Cubic BaCuInH6 from first principles

BaCuInH6 was modelled from BaCuAlH6 (F-43m; itself a randomly generated crystal) by replacing Al by In.

We optimised the atoms and lattice with plane-wave PBEsol in Quantum ESPRESSO, keeping the symmetry. For comparison we relaxed it with the machine-learned potential PET-OMat-S and PBE (VASP).

Computing times, on virtual CPUs of a shared server
Method | k-points | One run
PBEsol (Quantum ESPRESSO) | 7×7×7 | 4.3 min on 1 CPU
PBE (VASP) | 7×7×7 | not given
revTPSS (VASP) | 7×7×7 | not given
PET-OMat-S | n/a | under 1 s on 1 CPU
One run is the wall time to compute the 9-atom cell from scratch, at fixed geometry with those k-points, plus any analysis of its bands, orbitals and charges, which differs between methods.

The density of states is a broadened average over interpolated bands, and can be 20% or more from the value at the Fermi level itself.

Cubic, F-43m (No. 216), with a = 7.669 Å
H 24g (0.021, 1/4, 1/4)
In 4d (1/4, 1/4, 3/4)
Cu 4c (1/4, 1/4, 1/4)
Ba 4b (0, 0, 1/2)

At 0 K, PET-OMat-S finds no imaginary vibration in a supercell of 72 atoms.

Property | Method and value
Formation energy (eV/atom) | PBEsol gives −0.094, PET-OMat-S gives −0.047, PBE gives −0.011
Volume per atom (Å³) | PBEsol gives 12.53, PET-OMat-S gives 13.15, PBE gives 13.21
Bulk modulus (GPa) | PET-OMat-S gives 49
Density of states at E_F (states/eV per atom) | PBEsol gives 0.13, PBE gives 0.13

It has no band gap in PBEsol, and the states at the Fermi level are mainly H s and Cu d.